Relaxed structures from a DFT study of an O vacancy in amorphous In-Ga-Zn oxide (In:Ga:Zn = 3:1:2)

They can include metastable forms and reference structures, such as a clean host or a free molecule. Learned potentials proposed many of the starting structures, and made any amorphous part.

A periodic cell (Ga12In36O95Zn24), relaxed in r2SCAN:
167
Lattice="12.9333 0 0 0 12.9333 0 0 0 12.9333" pbc="T T T"
O 8.013 4.126 0.246
O 7.133 6.725 0.209
O 7.098 10.603 0.344
Ga 1.091 4.884 0.474
O 7.654 0.753 0.645
Zn 3.333 2.467 0.653
In 6.106 4.793 0.75
O 10.666 12.656 0.914
O 10.266 2.957 0.956
O 4.291 5.605 0.98
O 12.239 5.045 1.062
Zn 11.178 6.689 1.2
In 8.899 11.541 1.154
Ga 12.788 11.663 1.25
O 0.211 0.536 1.264
O 1.785 6.498 1.313
Zn 8.505 7.747 1.262
Zn 5.923 9.247 1.349
O 12.108 8.435 1.379
In 1.278 8.614 1.39
O 1.986 3.651 1.517
O 9.613 9.582 1.631
O 1.631 10.923 1.9
In 3.582 11.788 1.976
O 3.106 0.961 2.114
O 5.587 12.585 2.077
In 10.809 1.341 2.248
In 8.9 4.263 2.211
O 9.554 6.354 2.245
Ga 7.242 1.003 2.489
O 7.154 8.381 2.621
In 3.154 5.281 2.685
Ga 11.111 9.377 2.673
O 6.872 4.836 2.85
O 4.722 10.05 2.753
O 12.141 10.857 2.834
O 8.736 2.175 2.913
In 1.199 1.323 2.978
O 8.041 12.231 3.022
O 12.429 2.454 3.175
In 12.516 4.501 3.295
O 1.615 8.613 3.453
Zn 4.17 1.811 3.558
O 6.089 1.813 3.679
O 12.149 6.567 3.716
O 4.265 6.789 3.687
In 6.219 11.267 3.698
O 10.418 4.342 3.766
In 6.406 6.752 3.796
O 4.118 3.803 3.917
O 10.521 0.311 4.046
Zn 8.436 8.914 4.04
O 1.485 5.168 4.078
In 1 10.672 4.11
In 3.682 8.737 4.205
O 10.412 8.812 4.269
In 10.199 6.413 4.371
O 0.597 12.733 4.521
Zn 9.613 2.748 4.615
O 2.425 1.798 4.659
In 6.202 3.634 4.753
O 3.026 10.639 4.826
O 8.29 7.068 4.87
In 0.78 7.226 4.921
O 7.657 10.357 5.044
In 8.8 12.513 5.099
O 5.354 12.287 5.311
In 2.435 3.767 5.402
O 5.503 8.329 5.371
O 6.162 5.57 5.628
In 11.779 0.469 5.713
O 8.214 3.689 5.688
O 0.127 9.643 5.734
Zn 11.126 9.92 5.697
Zn 1.817 0.459 5.952
O 2.571 7.572 5.968
O 10.676 2.189 6.106
Ga 4.067 11.328 6.181
In 4.436 6.589 6.262
O 10.47 11.705 6.293
O 0.531 3.726 6.404
O 10.328 5.856 6.512
In 6.583 0.724 6.578
O 5.618 2.572 6.561
In 8.069 5.694 6.617
In 6.797 9.237 6.732
O 3.587 4.74 6.776
O 12.851 6.814 6.875
O 2.839 12.275 7.112
O 0.26 0.699 7.308
O 2.999 2.171 7.421
In 12.078 4.837 7.408
In 9.26 2.778 7.46
O 4.903 10.261 7.482
Zn 10.961 7.42 7.601
O 10.919 9.303 7.576
Zn 1.035 2.453 7.748
O 7.673 7.531 7.676
Zn 0.179 9.833 7.673
Ga 4.483 3.403 7.806
Zn 1.648 7.108 7.78
O 7.747 10.6 8.046
O 8.104 1.202 8.052
O 4.461 7.479 8.2
In 9.844 10.969 8.221
O 5.358 0.083 8.289
Ga 3.598 0.619 8.257
O 8.464 4.49 8.395
O 11.003 3.372 8.72
O 5.434 4.784 8.688
O 1.599 8.833 8.738
In 3.618 9.291 8.894
O 2.38 5.833 9.057
Zn 0.457 12.73 9.105
O 12.755 10.946 9.194
In 6.084 11.251 9.188
Ga 4.205 6.007 9.284
O 10.041 6.877 9.286
Ga 8.283 7.406 9.4
O 0.959 3.22 9.545
O 12.445 5.67 9.453
O 2.317 0.462 9.589
Zn 9.998 4.838 9.588
O 9.944 12.357 9.641
O 4.227 2.667 9.711
Zn 7.01 4.316 9.703
In 8.3 0.796 10.046
Ga 1.096 5.021 10.072
Zn 12.022 2.499 10.155
O 5.132 9.697 10.303
Zn 2.444 2.355 10.371
O 7.509 6.076 10.487
O 7.79 8.724 10.584
O 2.622 10.716 10.561
O 7.127 2.604 10.695
In 0.763 9.752 10.722
O 12.558 0.682 10.766
Zn 11.389 6.78 10.751
O 7.173 12.073 10.801
O 4.532 6.528 10.991
O 12.181 8.435 11.13
Ga 5.359 2.326 11.159
O 4.977 0.549 11.419
O 9.753 1.492 11.381
Zn 7.984 10.399 11.398
In 3.07 12.612 11.396
O 10.387 5.005 11.508
In 6.191 7.696 11.485
In 10.899 12.568 11.554
O 1.738 5.343 11.767
Zn 3.787 9.778 11.944
O 12.689 3.186 11.983
Zn 8.661 5.851 12.143
O 9.7 10.876 12.081
O 2.34 1.527 12.156
O 2.063 8.676 12.39
Zn 0.427 1.43 12.486
O 12.517 10.935 12.493
In 3.234 6.826 12.589
In 10.961 9.294 12.56
Zn 8.562 2.31 12.666
Ga 11.248 3.931 12.739
O 9.976 7.415 12.669
O 5.032 3.066 12.84
In 6.05 12.421 12.842
O 4.818 8.452 12.931
O 4.023 11.478 12.905

A periodic cell (Ga12In36O95Zn24), relaxed in HSE06:
167
Lattice="12.9333 0 0 0 12.9333 0 0 0 12.9333" pbc="T T T"
O 7.143 6.691 0.207
O 8.009 4.117 0.257
O 7.121 10.631 0.351
Ga 1.11 4.888 0.473
O 7.59 0.805 0.646
Zn 3.319 2.446 0.636
In 6.109 4.772 0.755
O 10.541 12.758 0.838
O 10.267 2.978 0.96
O 4.31 5.608 0.971
O 12.256 5.048 1.05
Zn 11.18 6.688 1.195
In 8.906 11.531 1.162
O 0.207 0.48 1.268
O 1.808 6.475 1.33
Zn 8.518 7.718 1.264
Ga 0.019 11.593 1.262
O 12.123 8.416 1.41
In 1.284 8.556 1.428
Zn 5.938 9.258 1.364
O 2.012 3.66 1.497
O 9.652 9.608 1.638
O 1.71 10.901 1.947
In 3.627 11.787 1.985
O 3.095 0.944 2.129
O 5.598 12.582 2.096
In 10.794 1.338 2.237
In 8.898 4.255 2.212
O 9.57 6.328 2.246
Ga 7.237 1.013 2.49
O 7.175 8.354 2.612
In 3.179 5.267 2.674
Ga 11.137 9.391 2.685
O 6.876 4.836 2.847
O 4.755 10.056 2.783
O 12.205 10.842 2.82
O 8.741 2.175 2.915
In 1.185 1.284 2.984
O 8.044 12.24 3.016
O 12.439 2.447 3.112
In 12.509 4.481 3.265
O 1.611 8.592 3.484
Zn 4.158 1.825 3.557
O 4.279 6.798 3.647
O 6.082 1.84 3.661
O 12.159 6.527 3.734
In 6.235 11.287 3.721
O 10.425 4.335 3.763
In 6.411 6.743 3.792
O 4.118 3.811 3.923
O 10.545 0.298 4.027
Zn 8.446 8.902 4.041
O 1.487 5.136 4.051
In 1.025 10.664 4.146
In 3.698 8.723 4.211
O 10.427 8.819 4.268
In 10.211 6.398 4.364
O 0.605 12.73 4.528
Zn 9.607 2.762 4.621
O 2.398 1.817 4.651
In 6.201 3.633 4.76
O 3.039 10.603 4.846
O 8.305 7.043 4.855
In 0.823 7.132 4.899
O 7.637 10.331 5.036
In 8.809 12.572 5.08
O 5.352 12.293 5.317
In 2.427 3.768 5.395
O 5.501 8.296 5.379
O 6.167 5.566 5.621
In 11.775 0.446 5.714
O 8.212 3.701 5.695
Zn 11.12 9.934 5.711
O 0.116 9.76 5.781
O 2.583 7.528 5.95
Zn 1.812 0.481 5.962
O 10.631 2.128 6.106
Ga 4.071 11.331 6.183
In 4.449 6.572 6.271
O 10.439 11.728 6.288
O 0.53 3.761 6.417
O 10.338 5.87 6.509
In 6.583 0.73 6.577
O 5.611 2.567 6.556
In 8.077 5.703 6.605
In 6.786 9.235 6.721
O 3.59 4.726 6.756
O 12.858 6.837 6.853
O 2.846 12.288 7.1
O 0.246 0.709 7.308
O 2.983 2.164 7.417
In 12.087 4.878 7.41
In 9.262 2.79 7.461
O 4.899 10.249 7.465
Zn 10.941 7.452 7.586
O 10.869 9.331 7.58
Zn 1.02 2.47 7.746
O 7.672 7.533 7.665
Zn 0.211 9.883 7.694
Ga 4.468 3.392 7.797
Zn 1.648 7.132 7.777
O 7.72 10.594 8.038
O 8.087 1.238 8.05
O 4.453 7.466 8.193
In 9.795 10.993 8.195
O 5.352 0.072 8.275
Ga 3.594 0.622 8.26
O 8.465 4.504 8.379
O 11.006 3.4 8.698
O 5.393 4.766 8.707
O 1.629 8.854 8.738
In 3.632 9.28 8.879
O 2.371 5.832 9.046
Zn 0.443 12.737 9.12
O 12.767 10.947 9.228
In 6.078 11.256 9.178
Ga 4.188 6.009 9.288
O 10.033 6.901 9.285
O 12.452 5.683 9.44
Ga 8.269 7.417 9.394
O 2.32 0.437 9.592
O 0.952 3.224 9.553
Zn 9.999 4.859 9.576
O 9.889 12.351 9.636
O 4.207 2.628 9.696
Zn 7.004 4.32 9.676
In 8.255 0.808 10.03
Ga 1.096 5.025 10.069
Zn 12.007 2.51 10.157
O 5.083 9.76 10.276
Zn 2.425 2.325 10.367
O 7.517 6.076 10.478
O 7.734 8.729 10.57
O 2.579 10.722 10.642
O 7.092 2.609 10.663
Zn 11.398 6.805 10.725
O 12.506 0.671 10.772
In 0.75 9.774 10.759
O 7.164 12.073 10.789
O 4.519 6.563 10.982
Ga 5.342 2.323 11.149
O 12.211 8.429 11.174
O 9.707 1.523 11.334
O 4.973 0.55 11.436
Zn 7.997 10.405 11.397
In 3.085 12.603 11.404
O 10.4 5.018 11.505
In 6.208 7.656 11.509
In 10.821 12.61 11.549
O 1.727 5.359 11.764
O 12.667 3.159 11.986
Zn 3.793 9.781 11.963
Zn 8.667 5.833 12.14
O 9.728 10.856 12.068
O 2.317 1.492 12.154
Zn 0.401 1.399 12.487
O 2.095 8.653 12.459
O 12.561 10.88 12.547
In 3.251 6.828 12.6
In 10.985 9.298 12.588
Zn 8.564 2.302 12.678
Ga 11.251 3.941 12.74
O 9.972 7.436 12.687
O 5.007 3.082 12.816
In 6.058 12.43 12.849
O 4.863 8.462 12.921
O 4.051 11.487 12.921
